Relaxed crystal structures

Zn7O6S (P63), relaxed in r2SCAN:
{"group": "P6_3", "cell": {"a": 8.757, "c": 5.344}, "sites": [["Zn", "2b", "1/3", "2/3", 0.96], ["Zn", "6c", 0.6132, 0.5504, 0.0283], ["Zn", "6c", 0.0323, 0.8017, 0.0272], ["S", "2b", "1/3", "2/3", 0.3934], ["O", "6c", 0.6256, 0.5329, 0.3954], ["O", "6c", 0.0312, 0.8062, 0.4006]]}

Zn7O6S (R3), relaxed in r2SCAN:
{"group": "R3", "cell": {"a": 8.718, "c": 8.081}, "sites": [["Zn", "3a", 0, 0, 0.283], ["Zn", "9b", 0.2926, 0.8635, 0.2578], ["Zn", "9b", 0.7268, 0.1243, 0.2357], ["S", "3a", 0, 0, 0.0013], ["O", "9b", 0.2906, 0.8602, 0.0114], ["O", "9b", 0.7069, 0.1375, 0.993]]}

Be7O6S (R3), relaxed in r2SCAN:
{"group": "R3", "cell": {"a": 7.407, "c": 6.87}, "sites": [["Be", "3a", 0, 0, 0.293], ["Be", "9b", 0.2904, 0.862, 0.2578], ["Be", "9b", 0.7241, 0.1167, 0.2363], ["S", "3a", 0, 0, 0.0033], ["O", "9b", 0.292, 0.8591, 0.0144], ["O", "9b", 0.7057, 0.1367, 0.9947]]}

Ca7O6S (R-3), relaxed in r2SCAN:
{"group": "R-3", "cell": {"a": 9.227, "c": 8.589}, "sites": [["Ca", "3b", 0, 0, 0.5], ["Ca", "18f", 0.9587, 0.2085, 0.8189], ["S", "3a", 0, 0, 0], ["O", "18f", 0.9018, 0.3813, 0.6691]]}

Zn7O6S (C2), relaxed in r2SCAN:
{"group": "C2", "cell": {"a": 10.414, "b": 4.679, "c": 7.353, "beta": 98.04}, "sites": [["Zn", "4c", 0.0735, 0.2825, 0.2427], ["Zn", "4c", 0.8412, 0.7121, 0.081], ["Zn", "4c", 0.2813, 0.7535, 0.3566], ["Zn", "2b", 0, 0.7713, 0.5], ["S", "2a", 0, -0.0009, 0], ["O", "4c", 0.2151, 0.4973, 0.1503], ["O", "4c", 0.9239, 0.5053, 0.3014], ["O", "4c", 0.1452, 0.0069, 0.4359]]}

Zn7O6S (P21), relaxed in r2SCAN:
{"group": "P2_1", "cell": {"a": 8.751, "b": 5.351, "c": 8.739, "beta": 119.8}, "sites": [["Zn", "2a", 0.3247, 0.0143, 0.6617], ["Zn", "2a", 0.6175, 0.0171, 0.5207], ["Zn", "2a", 0.9, 0.0136, 0.4038], ["Zn", "2a", 0.2228, 0.0137, 0.2482], ["Zn", "2a", 0.4873, 0.0126, 0.0961], ["Zn", "2a", 0.731, 0.012, 0.9176], ["Zn", "2a", 0.052, 0.9436, 0.822], ["S", "2a", 0.0492, 0.3769, 0.8156], ["O", "2a", 0.3369, 0.3867, 0.6642], ["O", "2a", 0.61, 0.3881, 0.5136], ["O", "2a", 0.9028, 0.3799, 0.3778], ["O", "2a", 0.2017, 0.3801, 0.2509], ["O", "2a", 0.4911, 0.3852, 0.1054], ["O", "2a", 0.7399, 0.3792, 0.94]]}
